Relaxed crystal structures

YCu4Ge2 (P42/mnm), relaxed in r2SCAN:
{"group": "P4_2/mnm", "cell": {"a": 7.351, "c": 3.908}, "sites": [["Y", "2a", 0, 0, 0], ["Cu", "8i", 0.1512, 0.5901, 0], ["Ge", "4f", 0.284, 0.284, 0]]}
